Relaxed structures from a DFT study of the reaction Si-O + NH3 → Si-NH2 + H-O of one molecule with one Si-O bond in amorphous SiO2

They can include metastable forms, forms that only their symmetry keeps from distorting, and reference structures, such as a clean host or a free molecule. Many lattices were held, and may come from another functional. Learned potentials proposed many of the starting structures, and made any amorphous part.

A cell of the film after the reaction (3 H, 1 N, 72 O and 36 Si atoms), relaxed in r2SCAN+rVV10:
112
Lattice="11.7281 0.0129 -0.0083 0.0129 11.4017 0.174 -0.0083 0.174 11.5722" pbc="T T T"
Si 3.375 1.774 0.227
Si 11.447 8.745 0.165
O 2.458 0.46 0.284
Si 2.343 10.248 0.287
O 3.651 5.202 0.441
Si 5.255 5.323 0.507
O 0.774 9.904 0.504
O 5.982 10.234 0.515
O 8.701 6.36 0.85
O 11.372 3.304 0.991
O 8.199 11.194 1.062
O 10.78 7.999 1.447
O 3.157 9.424 1.438
H 5.584 8.118 1.471
O 3.79 2.39 1.667
Si 7.175 10.006 1.687
O 8.245 8.749 1.819
Si 9.263 7.519 1.851
O 5.501 5.622 2.089
N 5.716 8.765 2.252
Si 0.021 3.711 2.509
Si 4.284 9.769 2.549
O 4.395 11.364 2.533
Si 4.48 1.483 2.822
O 1.558 3.309 2.778
O 11.562 5.313 2.86
O 6.054 1.799 3.01
H 6.003 8.223 3.066
O 7.014 10.689 3.195
O 8.674 1.344 3.31
O 9.409 6.785 3.3
O 10.752 2.885 3.432
Si 7.194 0.768 3.591
Si 4.897 5.568 3.61
O 3.779 4.427 3.76
Si 2.677 3.258 3.948
Si 10.718 6.111 3.999
O 3.532 1.867 4.081
Si 9.371 2.548 4.141
O 4.202 6.938 4.132
O 3.98 9.479 4.105
O 8.256 3.739 4.159
O 6.202 5.4 4.537
O 11.441 7.323 4.823
Si 3.932 8.211 5.096
O 6.967 0.728 5.196
Si 7.234 4.398 5.238
O 10.38 5.023 5.17
O 1.834 3.385 5.313
O 9.724 2.107 5.652
O 2.454 8.302 5.729
O 6.333 3.23 5.9
O 9.537 8.831 5.941
Si 10.836 7.898 6.228
O 5.003 8.28 6.313
Si 6.611 1.723 6.413
O 8.086 5.188 6.375
Si 9.687 5.26 6.632
Si 2.085 3.665 6.866
O 9.291 11.15 6.865
Si 9.334 1.307 7.002
O 2.3 5.275 6.983
O 5.292 1.159 7.113
O 10.218 6.694 7.127
O 0.28 8.634 7.068
O 7.125 9.537 7.091
Si 8.743 9.665 7.081
Si 1.89 8.709 7.186
O 3.393 2.933 7.42
O 7.85 1.775 7.46
Si 5.766 8.823 7.638
O 0.833 3.177 7.74
O 10.099 4.18 7.739
O 2.347 10.145 7.78
O 10.442 1.644 8.125
Si 4.376 1.937 8.187
O 2.586 7.628 8.2
Si 11.104 3.101 8.391
Si 2.199 6.078 8.372
O 9.245 9.139 8.527
O 4.849 9.855 8.501
O 6.124 7.586 8.647
O 3.546 0.739 8.904
O 0.657 6.066 8.867
Si 3.433 10.523 8.944
O 5.353 2.841 9.137
O 3.074 5.306 9.493
O 11.238 3.344 9.975
O 7.864 6.029 9.965
Si 8.864 9.597 10.022
O 8.433 11.165 10.049
Si 6.827 7.281 10.077
Si 0.244 6.35 10.4
O 2.909 10.01 10.395
O 10.405 6.164 10.504
O 7.658 8.615 10.523
Si 5.915 2.686 10.658
O 7.334 1.956 10.78
O 0.571 7.863 10.85
O 10.186 9.487 10.915
O 2.652 3.138 10.962
Si 2.606 4.76 10.957
Si 8.442 0.815 11.133
Si 8.992 5.689 11.08
O 4.852 1.591 11.241
O 5.767 6.805 11.237
O 9.849 1.594 11.334
Si 10.389 3.11 11.337
O 1.146 5.35 11.309
O 9.1 4.11 11.378
O 5.89 4.118 11.457
H 5.946 11.243 11.601
